Relaxed surfaces of Ge3Mo2O12 (P21/c)

Miller indices refer to the conventional cell with roughly a = 14.8 Å, b = 4.5 Å, c = 5.3 Å, beta = 84.6°. A slab's termination, or an adsorbate's site, needn't be the most stable one. Unless it was free, the lattice is the bulk crystal's, which may come from another functional.

A (100) slab (6 Ge, 4 Mo and 24 O atoms), relaxed in r2SCAN+rVV10:
34
Lattice="4.5123 0 0 0 5.348 0 0 0 27.3823" pbc="T T F"
O 1.251 1.809 7.292
O 1.005 4.483 7.292
O 3.488 0.746 8.164
O 3.28 3.42 8.164
Mo 2.179 2.111 8.655
Mo 0.077 4.785 8.655
O 1.364 0.461 9.669
O 0.892 3.135 9.669
O 3.15 1.907 10.576
O 3.619 4.581 10.576
Ge 2.307 0.43 11.329
Ge 4.461 3.104 11.329
O 0.87 1.585 12.03
O 1.386 4.259 12.03
O 3.133 0.348 12.984
O 3.636 3.022 12.984
Ge 0 1.504 13.691
Ge 2.256 4.178 13.691
O 1.379 2.66 14.398
O 0.877 5.334 14.398
O 3.642 1.423 15.352
O 3.126 4.097 15.352
Ge 2.205 2.578 16.053
Ge 0.051 5.252 16.053
O 1.363 1.102 16.806
O 0.893 3.776 16.806
O 3.148 2.547 17.713
O 3.621 5.221 17.713
Mo 2.333 0.897 18.728
Mo 4.435 3.571 18.728
O 1.024 2.262 19.218
O 1.232 4.936 19.218
O 3.262 1.2 20.09
O 3.507 3.874 20.09

A (100) slab (12 Ge, 8 Mo and 48 O atoms), relaxed in r2SCAN+rVV10 with the first 40 atoms held:
68
Lattice="4.5123 0 0 0 5.348 0 0 0 42.0532" pbc="T T F"
O 3.132 0.35 12.986
O 3.637 3.024 12.986
Ge 0 1.504 13.691
Ge 2.256 4.178 13.691
O 1.381 2.659 14.397
O 0.875 5.333 14.397
O 3.644 1.424 15.354
O 3.124 4.098 15.354
Ge 2.205 2.577 16.053
Ge 0.051 5.251 16.053
O 1.366 1.097 16.803
O 0.89 3.771 16.803
O 3.143 2.549 17.714
O 3.626 5.223 17.714
Mo 2.333 0.895 18.726
Mo 4.436 3.569 18.726
O 1.014 2.25 19.207
O 1.242 4.924 19.207
O 3.255 1.209 20.092
O 3.514 3.883 20.092
O 0.999 0.63 21.961
O 1.258 3.304 21.961
O 3.499 2.262 22.846
O 3.27 4.936 22.846
Mo 0.076 0.943 23.328
Mo 2.18 3.617 23.328
O 1.369 1.963 24.339
O 0.887 4.637 24.339
O 3.623 0.741 25.25
O 3.146 3.415 25.25
Ge 2.307 1.936 26
Ge 4.461 4.61 26
O 1.388 0.414 26.7
O 0.868 3.088 26.7
O 3.132 1.854 27.656
O 3.637 4.528 27.656
Ge 2.256 0.334 28.362
Ge 0 3.008 28.362
O 0.875 1.489 29.068
O 1.381 4.163 29.068
O 1.251 1.809 7.292
O 1.005 4.483 7.292
O 3.488 0.746 8.164
O 3.28 3.42 8.164
Mo 2.179 2.111 8.655
Mo 0.077 4.785 8.655
O 1.364 0.461 9.669
O 0.892 3.135 9.669
O 3.15 1.907 10.576
O 3.619 4.581 10.576
Ge 2.307 0.43 11.329
Ge 4.461 3.104 11.329
O 0.87 1.585 12.03
O 1.386 4.259 12.03
O 3.126 0.253 30.023
O 3.642 2.928 30.023
Ge 0.051 1.408 30.724
Ge 2.205 4.082 30.724
O 1.363 2.606 31.477
O 0.893 5.28 31.477
O 3.621 1.377 32.384
O 3.148 4.051 32.384
Mo 2.333 2.401 33.398
Mo 4.435 5.075 33.398
O 1.232 1.092 33.889
O 1.024 3.766 33.889
O 3.507 0.03 34.761
O 3.262 2.704 34.761
